Relaxed structures from a DFT study of SiH2I2 adsorbed on Ni-terminated δ-Ni2Si(100) (axes b < a < c)

They can include metastable forms and reference structures, such as a clean host or a free molecule. Learned potentials proposed many of the starting structures, and made any amorphous part.

A slab (H2I2Ni48Si25), relaxed in rev-vdW-DF2 with the first 32 atoms held:
77
Lattice="10.2355 0 0 -0.551 10.2207 0 0 0 25" pbc="T T F"
Ni 0.311 1.679 6
Ni 7.85 4.234 6
Ni 5.154 6.789 6
Ni 2.457 9.344 6
Ni 4.737 0.949 6.646
Ni 2.041 3.504 6.646
Ni 9.58 6.059 6.646
Ni 6.883 8.614 6.646
Si 9.008 0.055 6.872
Si 6.311 2.61 6.872
Si 3.615 5.165 6.872
Si 0.918 7.72 6.872
Si 2.542 1.332 7.232
Si -0.155 3.887 7.232
Si 7.384 6.443 7.232
Si 4.687 8.998 7.232
Ni 8.507 2.226 7.459
Ni 5.81 4.782 7.459
Ni 3.114 7.337 7.459
Ni 0.417 9.892 7.459
Ni 6.777 0.401 8.104
Ni 4.081 2.956 8.104
Ni 1.384 5.511 8.104
Ni 8.923 8.067 8.104
Ni 0.762 2.154 8.508
Ni 8.3 4.709 8.508
Ni 5.604 7.264 8.508
Ni 2.907 9.819 8.508
Ni 9.268 0.329 9.154
Ni 6.571 2.884 9.154
Ni 3.874 5.439 9.154
Ni 1.178 7.994 9.154
Si 7.137 8.878 9.226
Si 4.994 1.237 9.349
Si 2.302 3.785 9.364
Si 9.856 6.333 9.376
Si 8.745 2.479 9.743
Si 0.663 10.152 9.723
Si 6.048 5.018 9.803
Si 3.335 7.58 9.797
Ni 2.779 1.586 9.921
Ni 0.074 4.136 9.939
Ni 7.642 6.698 9.887
Ni 4.931 9.264 9.884
Ni 4.492 3.403 10.538
Ni 1.799 5.935 10.536
Ni 7.169 0.967 10.642
Ni 9.471 8.521 10.648
Ni 0.309 1.659 11.035
Ni 7.889 4.168 11.088
Ni 5.171 6.814 11.073
Ni 2.379 9.364 11.067
Ni 6.878 8.587 11.411
Ni 4.716 0.881 11.586
Ni 1.986 3.458 11.592
Ni 9.495 6.075 11.632
Si 8.975 0.053 11.834
Si 2.53 1.307 12.223
Ni 5.766 4.719 12.24
Si 7.317 6.397 12.17
Ni 3.043 7.276 12.235
Si 4.599 8.928 12.152
Si 6.23 2.49 12.287
Si -0.199 3.874 12.251
Si 3.525 5.066 12.321
Si 0.805 7.629 12.291
Ni 8.486 2.174 12.542
Ni 0.405 9.883 12.575
Ni 4.034 2.887 12.899
Ni 1.316 5.462 12.903
Ni 6.752 0.148 12.963
Ni 8.72 8.225 13.086
H 1.444 0.2 13.983
Si 9.662 9.702 14.554
I 6.772 8.606 14.788
I 9.112 1.786 15.046
H -0.12 9.319 15.927

A slab (H2I2Ni48Si25), relaxed in rev-vdW-DF2 with the first 32 atoms held:
77
Lattice="10.2355 0 0 -0.551 10.2207 0 0 0 25" pbc="T T F"
Ni 0.311 1.679 6
Ni 7.85 4.234 6
Ni 5.154 6.789 6
Ni 2.457 9.344 6
Ni 4.737 0.949 6.646
Ni 2.041 3.504 6.646
Ni 9.58 6.059 6.646
Ni 6.883 8.614 6.646
Si 9.008 0.055 6.872
Si 6.311 2.61 6.872
Si 3.615 5.165 6.872
Si 0.918 7.72 6.872
Si 2.542 1.332 7.232
Si -0.155 3.887 7.232
Si 7.384 6.443 7.232
Si 4.687 8.998 7.232
Ni 8.507 2.226 7.459
Ni 5.81 4.782 7.459
Ni 3.114 7.337 7.459
Ni 0.417 9.892 7.459
Ni 6.777 0.401 8.104
Ni 4.081 2.956 8.104
Ni 1.384 5.511 8.104
Ni 8.923 8.067 8.104
Ni 0.762 2.154 8.508
Ni 8.3 4.709 8.508
Ni 5.604 7.264 8.508
Ni 2.907 9.819 8.508
Ni 9.268 0.329 9.154
Ni 6.571 2.884 9.154
Ni 3.874 5.439 9.154
Ni 1.178 7.994 9.154
Si 2.306 3.767 9.343
Si 9.832 6.32 9.287
Si 7.134 8.899 9.337
Si 4.997 1.223 9.367
Si 0.666 10.157 9.723
Si 8.741 2.463 9.799
Si 6.043 5.034 9.791
Si 3.356 7.589 9.759
Ni 2.781 1.583 9.948
Ni 0.084 4.124 9.924
Ni 7.627 6.711 9.913
Ni 4.92 9.245 9.945
Ni 7.174 0.86 10.536
Ni 4.517 3.391 10.531
Ni 1.879 5.935 10.552
Ni 9.346 8.626 10.612
Ni 7.889 4.279 11.044
Ni 2.437 9.339 11.028
Ni 0.351 1.599 11.089
Ni 5.11 6.821 11.086
Ni 9.553 6.029 11.504
Ni 4.69 0.896 11.602
Ni 1.98 3.483 11.581
Ni 6.867 8.576 11.567
Si 0.874 7.667 11.825
Ni 8.47 2.21 12.216
Ni 5.786 4.738 12.226
Si 3.548 5.095 12.167
Si 7.354 6.411 12.231
Si 8.4 10.216 12.2
Si 2.507 1.319 12.271
Si 6.224 2.518 12.297
Si -0.177 3.884 12.271
Si 4.668 8.966 12.279
Ni 3.066 7.335 12.461
Ni 0.445 9.84 12.593
Ni 6.757 0.346 12.889
Ni 4.021 2.927 12.878
Ni 1.334 5.522 12.936
Ni 8.9 7.984 12.965
H 1.096 10.111 13.979
H 8.97 7.579 14.476
Si 0.038 8.745 14.506
I 2.021 6.997 14.957
I -0.442 9.74 16.713

A slab (H2I2Ni48Si25), relaxed in rev-vdW-DF2 with the first 32 atoms held:
77
Lattice="10.2355 0 0 -0.551 10.2207 0 0 0 25" pbc="T T F"
Ni 0.311 1.679 6
Ni 7.85 4.234 6
Ni 5.154 6.789 6
Ni 2.457 9.344 6
Ni 4.737 0.949 6.646
Ni 2.041 3.504 6.646
Ni 9.58 6.059 6.646
Ni 6.883 8.614 6.646
Si 9.008 0.055 6.872
Si 6.311 2.61 6.872
Si 3.615 5.165 6.872
Si 0.918 7.72 6.872
Si 2.542 1.332 7.232
Si -0.155 3.887 7.232
Si 7.384 6.443 7.232
Si 4.687 8.998 7.232
Ni 8.507 2.226 7.459
Ni 5.81 4.782 7.459
Ni 3.114 7.337 7.459
Ni 0.417 9.892 7.459
Ni 6.777 0.401 8.104
Ni 4.081 2.956 8.104
Ni 1.384 5.511 8.104
Ni 8.923 8.067 8.104
Ni 0.762 2.154 8.508
Ni 8.3 4.709 8.508
Ni 5.604 7.264 8.508
Ni 2.907 9.819 8.508
Ni 9.268 0.329 9.154
Ni 6.571 2.884 9.154
Ni 3.874 5.439 9.154
Ni 1.178 7.994 9.154
Si 4.99 1.209 9.286
Si 2.292 3.788 9.336
Si 7.148 8.877 9.343
Si 9.839 6.334 9.366
Si 6.059 5.046 9.724
Si 8.749 2.478 9.759
Si 3.348 7.573 9.799
Si 0.649 10.145 9.791
Ni 2.785 1.6 9.913
Ni 0.078 4.135 9.945
Ni 7.623 6.694 9.948
Ni 4.926 9.235 9.924
Ni 1.781 5.971 10.536
Ni 9.359 8.501 10.531
Ni 7.272 0.825 10.552
Ni 4.504 3.515 10.611
Ni 7.83 4.228 11.028
Ni 2.496 9.391 11.044
Ni 0.268 1.71 11.086
Ni 5.193 6.71 11.089
Ni 4.711 0.919 11.503
Ni 2.025 3.466 11.567
Ni 9.532 6.006 11.601
Ni 6.822 8.594 11.581
Si 6.268 2.557 11.827
Si 2.512 1.301 12.231
Si 3.558 5.106 12.198
Ni 3.076 7.321 12.216
Ni 0.393 9.848 12.226
Si 8.39 10.205 12.168
Si -0.174 3.855 12.279
Si 7.349 6.428 12.272
Si 0.831 7.628 12.296
Si 4.665 8.995 12.271
Ni 8.459 2.225 12.461
Ni 5.837 4.73 12.593
Ni 6.727 0.412 12.936
Ni 1.363 5.457 12.888
Ni 8.863 8.037 12.878
Ni 4.058 2.875 12.964
H 6.499 5.014 13.967
H 4.134 2.464 14.475
Si 5.429 3.639 14.507
I 7.413 1.89 14.956
I 4.948 4.642 16.71

A slab (H2I2Ni48Si25), relaxed in rev-vdW-DF2 with the first 32 atoms held:
77
Lattice="10.2355 0 0 -0.551 10.2207 0 0 0 25" pbc="T T F"
Ni 0.311 1.679 6
Ni 7.85 4.234 6
Ni 5.154 6.789 6
Ni 2.457 9.344 6
Ni 4.737 0.949 6.646
Ni 2.041 3.504 6.646
Ni 9.58 6.059 6.646
Ni 6.883 8.614 6.646
Si 9.008 0.055 6.872
Si 6.311 2.61 6.872
Si 3.615 5.165 6.872
Si 0.918 7.72 6.872
Si 2.542 1.332 7.232
Si -0.155 3.887 7.232
Si 7.384 6.443 7.232
Si 4.687 8.998 7.232
Ni 8.507 2.226 7.459
Ni 5.81 4.782 7.459
Ni 3.114 7.337 7.459
Ni 0.417 9.892 7.459
Ni 6.777 0.401 8.104
Ni 4.081 2.956 8.104
Ni 1.384 5.511 8.104
Ni 8.923 8.067 8.104
Ni 0.762 2.154 8.508
Ni 8.3 4.709 8.508
Ni 5.604 7.264 8.508
Ni 2.907 9.819 8.508
Ni 9.268 0.329 9.154
Ni 6.571 2.884 9.154
Ni 3.874 5.439 9.154
Ni 1.178 7.994 9.154
Si 4.991 1.211 9.29
Si 2.293 3.79 9.336
Si 7.149 8.873 9.348
Si 9.835 6.335 9.373
Si 6.059 5.044 9.723
Si 8.75 2.478 9.762
Si 3.348 7.575 9.799
Si 0.653 10.146 9.79
Ni 2.788 1.604 9.908
Ni 0.079 4.136 9.944
Ni 4.928 9.238 9.923
Ni 7.619 6.688 9.97
Ni 1.775 5.976 10.536
Ni 9.363 8.502 10.527
Ni 7.27 0.823 10.551
Ni 4.506 3.516 10.618
Ni 7.83 4.229 11.024
Ni 2.505 9.399 11.041
Ni 0.28 1.717 11.081
Ni 5.191 6.707 11.074
Ni 4.718 0.928 11.511
Ni 2.03 3.476 11.567
Ni 9.534 6.009 11.614
Ni 6.821 8.592 11.59
Si 6.277 2.564 11.842
Si 2.512 1.306 12.221
Si 3.566 5.115 12.208
Ni 3.078 7.328 12.213
Ni 0.401 9.853 12.222
Si 8.398 10.209 12.157
Si -0.172 3.865 12.28
Si 7.365 6.447 12.305
Si 0.836 7.631 12.306
Si 4.671 8.993 12.269
Ni 8.472 2.225 12.453
Ni 5.832 4.716 12.619
Ni 6.738 0.415 12.938
Ni 1.373 5.461 12.893
Ni 8.881 8.06 12.879
Ni 4.042 2.873 12.968
H 6.644 5.619 13.626
H 4.18 2.495 14.524
Si 5.456 3.598 14.507
I 7.445 1.839 14.963
I 5.142 4.727 16.682

A slab (H2I2Ni48Si25), relaxed in rev-vdW-DF2 with the first 32 atoms held:
77
Lattice="10.2355 0 0 -0.551 10.2207 0 0 0 25" pbc="T T F"
Ni 0.311 1.679 6
Ni 7.85 4.234 6
Ni 5.154 6.789 6
Ni 2.457 9.344 6
Ni 4.737 0.949 6.646
Ni 2.041 3.504 6.646
Ni 9.58 6.059 6.646
Ni 6.883 8.614 6.646
Si 9.008 0.055 6.872
Si 6.311 2.61 6.872
Si 3.615 5.165 6.872
Si 0.918 7.72 6.872
Si 2.542 1.332 7.232
Si -0.155 3.887 7.232
Si 7.384 6.443 7.232
Si 4.687 8.998 7.232
Ni 8.507 2.226 7.459
Ni 5.81 4.782 7.459
Ni 3.114 7.337 7.459
Ni 0.417 9.892 7.459
Ni 6.777 0.401 8.104
Ni 4.081 2.956 8.104
Ni 1.384 5.511 8.104
Ni 8.923 8.067 8.104
Ni 0.762 2.154 8.508
Ni 8.3 4.709 8.508
Ni 5.604 7.264 8.508
Ni 2.907 9.819 8.508
Ni 9.268 0.329 9.154
Ni 6.571 2.884 9.154
Ni 3.874 5.439 9.154
Ni 1.178 7.994 9.154
Si 4.994 1.226 9.29
Si 2.291 3.794 9.339
Si 7.155 8.878 9.321
Si 9.845 6.33 9.351
Si 3.36 7.596 9.723
Si 8.742 2.476 9.771
Si 6.025 5.022 9.8
Si 0.652 10.132 9.794
Ni 2.768 1.586 9.895
Ni 0.09 4.15 9.938
Ni 7.614 6.673 9.934
Ni 4.94 9.253 9.872
Ni 9.35 8.486 10.519
Ni 7.214 0.845 10.56
Ni 4.446 3.403 10.574
Ni 1.894 6.051 10.633
Ni 0.268 1.704 11.085
Ni 7.871 4.203 11.074
Ni 5.091 6.835 11.066
Ni 2.517 9.296 11.061
Ni 4.705 0.914 11.491
Ni 6.863 8.574 11.54
Ni 1.999 3.475 11.562
Ni 9.547 6.011 11.575
Si 6.218 2.56 12.069
Si 8.413 10.184 12.137
Si 2.506 1.305 12.19
Ni 5.757 4.776 12.215
Si 0.871 7.615 12.246
Si 4.695 8.981 12.159
Ni 0.411 9.833 12.199
Si -0.207 3.832 12.267
Si 3.511 5.107 12.282
Si 7.359 6.413 12.263
Ni 8.422 2.155 12.426
Ni 3.128 7.359 12.651
Ni 4.034 2.89 12.948
Ni 1.311 5.437 12.933
Ni 8.892 8.017 12.871
Ni 6.727 0.353 12.986
H 7.683 1.422 13.753
Si 5.685 0.022 14.876
I 3.446 8.196 15.094
I 4.225 2.127 15.398
H 5.721 10.055 16.246
